Relaxed structures: F-43m ZnSe(111)A on I222 Ag2BaSnS4(010)

8 cells of ZnSe(111)A on 2 of Ag2BaSnS4(010), with [10-1] along [001]; the film is strained by +1.3% and −1.0% in the plane and +0.0% along its normal. The learned potential PET-MAD placed the film on the substrate, for up to three pairs of terminations. DFT then relaxed up to 6 Å on each side of the interface, with the rest of the substrate held and the rest of the film rigid, and the same atoms of each slab alone.

The interface (28 Ag, 14 Ba, 56 S, 56 Se, 14 Sn and 56 Zn atoms), relaxed in r2SCAN+rVV10:
224
Lattice="0 8.0893 0 -13.6903 0 0 0 0 60.48" pbc="T T F"
S -8.95 2.489 6.696
S -2.105 2.489 6.696
S -11.586 5.597 6.694
S -4.741 5.597 6.694
Sn -10.266 4.047 7.949
Sn -3.421 4.047 7.949
Ag -6.978 2.587 8.103
Ag -0.133 2.587 8.103
Ag -13.553 5.498 8.107
Ag -6.707 5.498 8.107
Ba -10.265 8.087 8.227
Ba -3.42 8.087 8.227
S -11.735 2.684 9.358
S -4.889 2.684 9.358
S -8.799 5.408 9.357
S -1.954 5.408 9.357
S -8.255 1.387 10.355
S -1.41 1.387 10.355
S -12.282 6.705 10.355
S -5.437 6.705 10.355
Sn -6.846 0.002 11.724
Sn -0.001 0.002 11.724
Ag -10.295 1.523 11.705
Ag -3.45 1.523 11.705
Ba -6.845 4.046 11.678
Ba 0 4.046 11.678
Ag -10.239 6.562 11.703
Ag -3.394 6.562 11.703
S -12.3 1.379 13.112
S -5.455 1.379 13.112
S -8.236 6.71 13.112
S -1.39 6.71 13.112
S -8.877 2.666 13.904
S -2.032 2.666 13.904
S -11.658 5.423 13.904
S -4.813 5.423 13.904
Ba -10.268 0 15.295
Ba -3.423 0 15.295
Ag -6.845 2.521 15.295
Ag 0 2.521 15.295
Sn -10.268 4.045 15.295
Sn -3.423 4.045 15.295
Ag -6.845 5.568 15.295
Ag 0 5.568 15.295
S -11.658 2.666 16.687
S -4.813 2.666 16.687
S -8.877 5.423 16.687
S -2.032 5.423 16.687
S -8.236 1.379 17.479
S -1.39 1.379 17.479
S -12.3 6.71 17.479
S -5.455 6.71 17.479
Sn -6.845 0 18.871
Sn 0 0 18.871
Ag -10.268 1.523 18.871
Ag -3.423 1.523 18.871
Ba -6.845 4.045 18.871
Ba 0 4.045 18.871
Ag -10.268 6.566 18.871
Ag -3.423 6.566 18.871
S -12.3 1.379 20.262
S -5.455 1.379 20.262
S -8.236 6.71 20.262
S -1.39 6.71 20.262
S -8.877 2.666 21.054
S -2.032 2.666 21.054
S -11.658 5.423 21.054
S -4.813 5.423 21.054
Ba -10.268 0 22.446
Ba -3.423 0 22.446
Ag -6.845 2.521 22.446
Ag 0 2.521 22.446
Sn -10.268 4.045 22.446
Sn -3.423 4.045 22.446
Ag -6.845 5.568 22.446
Ag 0 5.568 22.446
S -11.658 2.666 23.837
S -4.813 2.666 23.837
S -8.877 5.423 23.837
S -2.032 5.423 23.837
S -8.236 1.379 24.629
S -1.39 1.379 24.629
S -12.3 6.71 24.629
S -5.455 6.71 24.629
Ag -10.288 1.44 25.901
Sn -13.663 0.025 26.015
Sn -6.789 0.037 26.023
Ba -0.027 4.046 26.013
Ag -3.388 6.455 25.991
Ag -3.393 1.463 26.074
Ba -6.834 4.013 26.106
Ag -10.327 6.381 26.059
S -12.259 1.514 27.296
S -1.304 6.649 27.353
S -8.275 6.787 27.391
S -5.405 1.338 27.47
S -4.6 5.185 28.055
S -11.647 5.262 28.243
S -1.83 2.553 28.3
S -8.306 2.959 28.916
Ag -6.721 6.267 29.199
Ba -10.557 0.136 29.438
Ba -3.169 7.85 29.547
Sn -3.382 3.81 29.602
Sn -10.115 4.25 29.798
Ag -13.633 5.574 29.775
Ag -13.619 2.57 29.929
Ag -6.627 3.784 30.622
Se -13.686 8.081 30.736
S -4.566 2.229 31.04
S -11.359 2.672 31.105
S -2.102 5.164 31.119
S -9.341 6.038 31.193
Se -5.763 6.339 31.554
Zn -3.449 6.08 33.003
Zn -13.618 0.175 33.074
Zn -10.302 2.321 33.213
Zn -3.538 2.277 33.177
Zn -6.736 4.523 33.32
Zn -10.26 6.267 33.295
Zn -6.662 8.066 33.291
Se -7.873 2.257 33.747
Zn -0.065 4.314 33.69
Se -1.157 2.211 33.947
Se -11.346 0.249 34.035
Se -4.38 0.166 34.088
Se -1.149 6.377 34.122
Se -4.495 4.24 34.209
Se -11.394 4.309 34.172
Se -8.021 6.326 34.307
Zn -7.894 2.273 36.363
Zn -11.323 0.249 36.494
Zn -4.468 0.257 36.52
Zn -1.076 2.264 36.452
Zn -1.069 6.331 36.544
Zn -11.327 4.309 36.596
Zn -4.475 4.3 36.612
Zn -7.91 6.324 36.678
Se -9.024 0.255 37.344
Se -2.179 0.255 37.344
Se -12.447 2.277 37.344
Se -5.602 2.277 37.344
Se -9.024 4.299 37.344
Se -2.179 4.299 37.344
Se -12.447 6.322 37.344
Se -5.602 6.322 37.344
Zn -9.041 0.254 39.79
Zn -2.196 0.254 39.79
Zn -12.464 2.277 39.79
Zn -5.619 2.277 39.79
Zn -9.041 4.299 39.79
Zn -2.196 4.299 39.79
Zn -12.464 6.321 39.79
Zn -5.619 6.321 39.79
Se -13.588 0.255 40.603
Se -6.743 0.255 40.603
Se -10.165 2.277 40.603
Se -3.32 2.277 40.603
Se -13.588 4.299 40.603
Se -6.743 4.299 40.603
Se -10.165 6.322 40.603
Se -3.32 6.322 40.603
Zn -13.605 0.254 43.048
Zn -6.76 0.254 43.048
Zn -10.182 2.277 43.048
Zn -3.337 2.277 43.048
Zn -13.605 4.299 43.048
Zn -6.76 4.299 43.048
Zn -10.182 6.321 43.048
Zn -3.337 6.321 43.048
Se -11.306 0.255 43.861
Se -4.461 0.255 43.861
Se -7.884 2.277 43.861
Se -1.038 2.277 43.861
Se -11.306 4.299 43.861
Se -4.461 4.299 43.861
Se -7.884 6.322 43.861
Se -1.038 6.322 43.861
Zn -11.323 0.254 46.307
Zn -4.478 0.254 46.307
Zn -7.9 2.277 46.307
Zn -1.055 2.277 46.307
Zn -11.323 4.299 46.307
Zn -4.478 4.299 46.307
Zn -7.9 6.321 46.307
Zn -1.055 6.321 46.307
Se -9.024 0.255 47.12
Se -2.179 0.255 47.12
Se -12.447 2.277 47.12
Se -5.602 2.277 47.12
Se -9.024 4.299 47.12
Se -2.179 4.299 47.12
Se -12.447 6.322 47.12
Se -5.602 6.322 47.12
Zn -9.021 0.244 49.567
Zn -2.178 0.282 49.567
Zn -12.432 2.284 49.557
Zn -5.571 2.286 49.568
Zn -9.024 4.326 49.567
Zn -2.176 4.288 49.567
Zn -12.416 6.33 49.568
Zn -5.587 6.329 49.557
Se -13.565 0.25 50.387
Se -6.718 0.275 50.387
Se -10.114 2.285 50.382
Se -3.289 2.286 50.358
Se -13.563 4.32 50.387
Se -6.72 4.295 50.387
Se -10.134 6.331 50.358
Se -3.269 6.33 50.382
Zn -13.301 0.703 52.756
Zn -10.588 2.291 52.764
Zn -3.275 2.294 52.808
Zn -13.299 3.875 52.759
Zn -6.455 4.748 52.756
Zn -10.12 6.339 52.808
Zn -3.743 6.335 52.764
Zn -6.454 7.92 52.759
Se -11.219 0.239 53.779
Se -4.371 0.301 53.772
Se -1.024 2.29 53.794
Se -11.216 4.346 53.772
Se -4.374 4.283 53.779
Se -7.869 6.335 53.794

The strained slab of F-43m ZnSe(111)A alone (56 Se and 56 Zn atoms), relaxed in r2SCAN+rVV10:
112
Lattice="0 8.0893 0 -13.6903 0 0 0 0 35.84" pbc="T T F"
Se -2.22 0.255 6.8
Se -9.063 4.299 6.792
Zn -0.197 0.252 8.315
Zn -3.237 2.026 8.328
Zn -10.083 2.522 8.313
Zn -7.041 4.295 8.326
Zn -10.083 6.069 8.319
Zn -3.235 6.565 8.321
Se -11.342 0.247 8.867
Se -4.495 4.293 8.875
Zn -6.817 0.253 9.232
Zn -13.661 4.298 9.23
Se -4.51 0.247 9.466
Se -7.925 2.276 9.467
Se -1.073 2.271 9.465
Se -11.354 4.293 9.464
Se -7.92 6.314 9.467
Se -1.076 6.322 9.464
Zn -11.324 0.251 11.517
Zn -4.478 4.295 11.519
Zn -4.492 0.251 11.882
Zn -7.903 2.269 11.879
Zn -1.058 2.278 11.879
Zn -11.337 4.295 11.88
Zn -7.902 6.322 11.88
Zn -1.059 6.314 11.878
Se -9.028 0.251 12.598
Se -2.183 0.251 12.598
Se -12.45 2.273 12.598
Se -5.605 2.273 12.598
Se -9.028 4.295 12.598
Se -2.183 4.295 12.598
Se -12.45 6.318 12.598
Se -5.605 6.318 12.598
Zn -9.045 0.25 15.043
Zn -2.199 0.25 15.043
Zn -12.467 2.273 15.043
Zn -5.622 2.273 15.043
Zn -9.045 4.295 15.043
Zn -2.199 4.295 15.043
Zn -12.467 6.317 15.043
Zn -5.622 6.317 15.043
Se -13.591 0.251 15.857
Se -6.746 0.251 15.857
Se -10.169 2.273 15.857
Se -3.323 2.273 15.857
Se -13.591 4.295 15.857
Se -6.746 4.295 15.857
Se -10.169 6.318 15.857
Se -3.323 6.318 15.857
Zn -13.608 0.25 18.302
Zn -6.763 0.25 18.302
Zn -10.185 2.273 18.302
Zn -3.34 2.273 18.302
Zn -13.608 4.295 18.302
Zn -6.763 4.295 18.302
Zn -10.185 6.317 18.302
Zn -3.34 6.317 18.302
Se -11.309 0.251 19.115
Se -4.464 0.251 19.115
Se -7.887 2.273 19.115
Se -1.042 2.273 19.115
Se -11.309 4.295 19.115
Se -4.464 4.295 19.115
Se -7.887 6.318 19.115
Se -1.042 6.318 19.115
Zn -11.326 0.25 21.561
Zn -4.481 0.25 21.561
Zn -7.904 2.273 21.561
Zn -1.058 2.273 21.561
Zn -11.326 4.295 21.561
Zn -4.481 4.295 21.561
Zn -7.904 6.317 21.561
Zn -1.058 6.317 21.561
Se -9.028 0.251 22.374
Se -2.183 0.251 22.374
Se -12.45 2.273 22.374
Se -5.605 2.273 22.374
Se -9.028 4.295 22.374
Se -2.183 4.295 22.374
Se -12.45 6.318 22.374
Se -5.605 6.318 22.374
Zn -9.024 0.24 24.82
Zn -2.182 0.278 24.82
Zn -12.436 2.28 24.811
Zn -5.574 2.282 24.822
Zn -9.027 4.323 24.82
Zn -2.179 4.284 24.82
Zn -12.419 6.326 24.822
Zn -5.59 6.325 24.811
Se -13.568 0.246 25.64
Se -6.721 0.271 25.64
Se -10.117 2.281 25.635
Se -3.292 2.282 25.612
Se -13.566 4.316 25.64
Se -6.723 4.291 25.64
Se -10.137 6.327 25.612
Se -3.272 6.326 25.635
Zn -13.304 0.699 28.01
Zn -10.592 2.287 28.018
Zn -13.302 3.871 28.013
Zn -6.459 4.744 28.01
Zn -3.747 6.332 28.018
Zn -6.457 7.916 28.013
Zn -3.278 2.29 28.062
Zn -10.123 6.335 28.062
Se -11.222 0.235 29.033
Se -4.375 0.297 29.026
Se -1.027 2.286 29.048
Se -11.22 4.342 29.026
Se -4.377 4.279 29.033
Se -7.872 6.331 29.048

The interface (28 Ag, 14 Ba, 56 S, 56 Se, 14 Sn and 56 Zn atoms), relaxed in r2SCAN+rVV10:
224
Lattice="0 8.0893 0 -13.6903 0 0 0 0 61.44" pbc="T T F"
S -8.95 2.489 6.954
S -2.105 2.489 6.954
S -11.586 5.597 6.952
S -4.741 5.597 6.952
Sn -10.266 4.047 8.207
Sn -3.421 4.047 8.207
Ag -6.978 2.587 8.362
Ag -0.133 2.587 8.362
Ag -13.553 5.498 8.366
Ag -6.707 5.498 8.366
Ba -10.265 8.087 8.485
Ba -3.42 8.087 8.485
S -11.735 2.684 9.617
S -4.889 2.684 9.617
S -8.799 5.408 9.615
S -1.954 5.408 9.615
S -8.255 1.387 10.613
S -1.41 1.387 10.613
S -12.282 6.705 10.613
S -5.437 6.705 10.613
Ba -6.845 4.046 11.937
Ba 0 4.046 11.937
Sn -6.846 0.002 11.982
Sn -0.001 0.002 11.982
Ag -10.295 1.523 11.963
Ag -3.45 1.523 11.963
Ag -10.239 6.562 11.961
Ag -3.394 6.562 11.961
S -12.3 1.379 13.37
S -5.455 1.379 13.37
S -8.236 6.71 13.37
S -1.39 6.71 13.37
S -8.877 2.666 14.162
S -2.032 2.666 14.162
S -11.658 5.423 14.162
S -4.813 5.423 14.162
Ba -10.268 0 15.554
Ba -3.423 0 15.554
Ag -6.845 2.521 15.554
Ag 0 2.521 15.554
Sn -10.268 4.045 15.554
Sn -3.423 4.045 15.554
Ag -6.845 5.568 15.554
Ag 0 5.568 15.554
S -11.658 2.666 16.945
S -4.813 2.666 16.945
S -8.877 5.423 16.945
S -2.032 5.423 16.945
S -8.236 1.379 17.738
S -1.39 1.379 17.738
S -12.3 6.71 17.738
S -5.455 6.71 17.738
Sn -6.845 0 19.129
Sn 0 0 19.129
Ag -10.268 1.523 19.129
Ag -3.423 1.523 19.129
Ba -6.845 4.045 19.129
Ba 0 4.045 19.129
Ag -10.268 6.566 19.129
Ag -3.423 6.566 19.129
S -12.3 1.379 20.52
S -5.455 1.379 20.52
S -8.236 6.71 20.52
S -1.39 6.71 20.52
S -8.877 2.666 21.313
S -2.032 2.666 21.313
S -11.658 5.423 21.313
S -4.813 5.423 21.313
Ba -10.268 0 22.704
Ba -3.423 0 22.704
Ag -6.845 2.521 22.704
Ag 0 2.521 22.704
Sn -10.268 4.045 22.704
Sn -3.423 4.045 22.704
Ag -6.845 5.568 22.704
Ag 0 5.568 22.704
S -11.658 2.666 24.095
S -4.813 2.666 24.095
S -8.877 5.423 24.095
S -2.032 5.423 24.095
S -8.236 1.379 24.888
S -1.39 1.379 24.888
S -12.3 6.71 24.888
S -5.455 6.71 24.888
Sn -13.687 0.004 26.279
Ag -10.236 1.496 26.303
Ag -3.417 1.502 26.269
Ba -13.684 4.048 26.282
Ba -6.857 4.044 26.295
Ag -10.287 6.595 26.294
Ag -3.426 6.582 26.273
Sn -6.856 8.078 26.279
S -5.445 1.375 27.64
S -12.267 1.369 27.667
S -8.27 6.73 27.681
S -1.399 6.713 27.654
S -1.965 2.634 28.568
S -4.827 5.433 28.565
S -11.682 5.472 28.612
S -8.842 2.596 28.661
Ba -3.437 0.013 29.83
Ag -6.765 2.546 29.893
Ag -13.619 2.587 29.853
Ag -6.836 5.457 29.885
Ag -0.033 5.488 29.894
Ba -10.336 0.011 29.988
Sn -3.444 3.989 29.957
Sn -10.262 4.056 29.982
S -4.782 2.515 31.245
S -8.847 5.58 31.192
S -2.064 5.556 31.176
S -11.686 2.621 31.285
Zn -1.781 5.298 33.637
Zn -12.241 3.362 33.676
Zn -8.645 5.575 33.685
Se -13.127 5.553 33.938
Se -13.195 1.203 34.043
Zn -8.627 1.323 34.042
Zn -1.809 1.592 34.043
Se -6.297 5.322 33.992
Se -10.019 7.524 33.996
Zn -5.441 7.5 34.026
Se -6.304 1.592 34.068
Se -3.195 3.463 34.144
Se -2.985 7.508 34.054
Se -9.808 3.448 34.179
Zn -13.212 5.461 36.384
Zn -6.375 5.458 36.446
Zn -13.224 1.405 36.486
Zn -6.364 1.44 36.528
Zn -2.935 3.479 36.546
Zn -9.822 7.502 36.472
Zn -9.805 3.47 36.622
Zn -2.942 7.495 36.564
Se -10.928 1.424 37.345
Se -7.481 3.46 37.35
Se -0.62 3.452 37.325
Se -10.938 5.499 37.334
Se -4.088 5.488 37.346
Se -7.505 7.487 37.31
Se -0.635 7.463 37.325
Se -4.063 1.435 37.352
Zn -10.903 1.429 39.777
Zn -4.057 1.429 39.777
Zn -7.48 3.452 39.777
Zn -0.635 3.452 39.777
Zn -10.903 5.474 39.777
Zn -4.057 5.474 39.777
Zn -7.48 7.496 39.777
Zn -0.635 7.496 39.777
Se -8.604 1.43 40.59
Se -1.759 1.43 40.59
Se -12.027 3.452 40.59
Se -5.181 3.452 40.59
Se -8.604 5.474 40.59
Se -1.759 5.474 40.59
Se -12.027 7.497 40.59
Se -5.181 7.497 40.59
Zn -8.621 1.429 43.036
Zn -1.776 1.429 43.036
Zn -12.043 3.452 43.036
Zn -5.198 3.452 43.036
Zn -8.621 5.474 43.036
Zn -1.776 5.474 43.036
Zn -12.043 7.496 43.036
Zn -5.198 7.496 43.036
Se -13.167 1.43 43.849
Se -6.322 1.43 43.849
Se -9.745 3.452 43.849
Se -2.9 3.452 43.849
Se -13.167 5.474 43.849
Se -6.322 5.474 43.849
Se -9.745 7.497 43.849
Se -2.9 7.497 43.849
Zn -13.184 1.429 46.295
Zn -6.339 1.429 46.295
Zn -9.762 3.452 46.295
Zn -2.917 3.452 46.295
Zn -13.184 5.474 46.295
Zn -6.339 5.474 46.295
Zn -9.762 7.496 46.295
Zn -2.917 7.496 46.295
Se -10.886 1.43 47.108
Se -4.041 1.43 47.108
Se -7.463 3.452 47.108
Se -0.618 3.452 47.108
Se -10.886 5.474 47.108
Se -4.041 5.474 47.108
Se -7.463 7.497 47.108
Se -0.618 7.497 47.108
Zn -10.903 1.429 49.553
Zn -4.057 1.429 49.553
Zn -7.48 3.452 49.553
Zn -0.635 3.452 49.553
Zn -10.903 5.474 49.553
Zn -4.057 5.474 49.553
Zn -7.48 7.496 49.553
Zn -0.635 7.496 49.553
Se -8.599 1.426 50.319
Se -1.753 1.434 50.317
Se -5.171 3.452 50.319
Se -8.598 5.478 50.317
Se -1.754 5.471 50.319
Se -12.017 7.497 50.319
Se -12.027 3.454 50.457
Se -5.182 7.499 50.457
Zn -8.655 1.302 52.748
Zn -1.802 1.571 52.742
Zn -4.981 3.45 52.74
Zn -1.81 5.346 52.748
Zn -8.647 5.616 52.742
Zn -11.827 7.495 52.74
Zn -12.04 3.466 52.936
Zn -5.195 7.51 52.936
Se -9.666 3.458 53.646
Se -2.821 7.503 53.646
Se -13.145 1.365 53.679
Se -6.313 1.513 53.687
Se -6.3 5.41 53.679
Se -13.159 5.558 53.687
Se -2.845 3.454 53.785
Se -9.69 7.499 53.785
Zn -7.435 3.471 54.456
Zn -0.59 7.516 54.456

The strained slab of F-43m ZnSe(111)A alone (56 Se and 56 Zn atoms), relaxed in r2SCAN+rVV10:
112
Lattice="0 8.0893 0 -13.6903 0 0 0 0 33.6" pbc="T T F"
Se -13.138 1.273 6.622
Zn -8.617 1.286 6.554
Se -6.292 1.594 6.624
Zn -1.774 1.58 6.558
Zn -12.279 3.456 6.56
Se -3.188 3.456 6.629
Se -6.293 5.317 6.622
Zn -1.772 5.331 6.554
Se -13.137 5.639 6.624
Zn -8.619 5.625 6.558
Se -10.033 7.501 6.629
Zn -5.434 7.5 6.56
Se -9.814 3.454 6.667
Se -2.969 7.499 6.667
Zn -13.208 1.424 9.071
Zn -6.363 1.443 9.072
Zn -2.958 3.457 9.072
Zn -13.208 5.488 9.072
Zn -6.363 5.469 9.071
Zn -9.803 7.502 9.072
Zn -9.79 3.457 9.154
Zn -2.945 7.501 9.154
Se -10.916 1.431 9.931
Se -4.07 1.437 9.931
Se -7.484 3.456 9.93
Se -0.646 3.456 9.912
Se -10.915 5.482 9.931
Se -4.071 5.476 9.931
Se -7.491 7.501 9.912
Se -0.639 7.501 9.93
Zn -10.893 1.436 12.367
Zn -4.048 1.436 12.367
Zn -7.471 3.459 12.367
Zn -0.626 3.459 12.367
Zn -10.893 5.481 12.367
Zn -4.048 5.481 12.367
Zn -7.471 7.503 12.367
Zn -0.626 7.503 12.367
Se -8.595 1.437 13.18
Se -1.75 1.437 13.18
Se -12.018 3.459 13.18
Se -5.172 3.459 13.18
Se -8.595 5.481 13.18
Se -1.75 5.481 13.18
Se -12.018 7.504 13.18
Se -5.172 7.504 13.18
Zn -8.612 1.436 15.626
Zn -1.767 1.436 15.626
Zn -12.034 3.459 15.626
Zn -5.189 3.459 15.626
Zn -8.612 5.481 15.626
Zn -1.767 5.481 15.626
Zn -12.034 7.503 15.626
Zn -5.189 7.503 15.626
Se -13.158 1.437 16.439
Se -6.313 1.437 16.439
Se -9.736 3.459 16.439
Se -2.891 3.459 16.439
Se -13.158 5.481 16.439
Se -6.313 5.481 16.439
Se -9.736 7.504 16.439
Se -2.891 7.504 16.439
Zn -13.175 1.436 18.884
Zn -6.33 1.436 18.884
Zn -9.753 3.459 18.884
Zn -2.908 3.459 18.884
Zn -13.175 5.481 18.884
Zn -6.33 5.481 18.884
Zn -9.753 7.503 18.884
Zn -2.908 7.503 18.884
Se -10.877 1.437 19.697
Se -4.032 1.437 19.697
Se -7.454 3.459 19.697
Se -0.609 3.459 19.697
Se -10.877 5.481 19.697
Se -4.032 5.481 19.697
Se -7.454 7.504 19.697
Se -0.609 7.504 19.697
Zn -10.893 1.436 22.143
Zn -4.048 1.436 22.143
Zn -7.471 3.459 22.143
Zn -0.626 3.459 22.143
Zn -10.893 5.481 22.143
Zn -4.048 5.481 22.143
Zn -7.471 7.503 22.143
Zn -0.626 7.503 22.143
Se -8.59 1.433 22.908
Se -1.744 1.441 22.907
Se -5.162 3.459 22.909
Se -8.589 5.486 22.907
Se -1.745 5.478 22.908
Se -12.008 7.504 22.909
Se -12.018 3.461 23.047
Se -5.173 7.506 23.047
Zn -8.646 1.309 25.338
Zn -1.793 1.579 25.332
Zn -4.972 3.457 25.329
Zn -1.801 5.353 25.338
Zn -8.638 5.623 25.332
Zn -11.818 7.502 25.329
Zn -12.031 3.473 25.526
Zn -5.186 7.517 25.526
Se -9.657 3.465 26.236
Se -2.812 7.51 26.236
Se -13.136 1.373 26.269
Se -6.304 1.52 26.276
Se -6.291 5.417 26.269
Se -13.149 5.565 26.276
Se -2.836 3.461 26.375
Se -9.681 7.506 26.375
Zn -7.426 3.479 27.046
Zn -0.581 7.523 27.046
